Relaxed crystal structures

HfIrSi (Pnma), relaxed in revTPSS:
{"group": "Pnma", "cell": {"a": 6.437, "b": 3.921, "c": 7.354}, "sites": [["Hf", "4c", 0.0198, 0.25, 0.1815], ["Ir", "4c", 0.1524, 0.25, 0.5641], ["Si", "4c", 0.2755, 0.25, 0.8795]]}

LaIrSi (P213), relaxed in revTPSS:
{"group": "P2_13", "cell": {"a": 6.371}, "sites": [["La", "4a", 0.1346, 0.1346, 0.1346], ["Ir", "4a", 0.4261, 0.4261, 0.4261], ["Si", "4a", 0.8404, 0.8404, 0.8404]]}

LaIrAs (I41md), relaxed in revTPSS:
{"group": "I4_1md", "cell": {"a": 4.182, "c": 14.887}, "sites": [["La", "4a", 0, 0, 0], ["Ir", "4a", 0, 0, 0.5852], ["As", "4a", 0, 0, 0.4203]]}
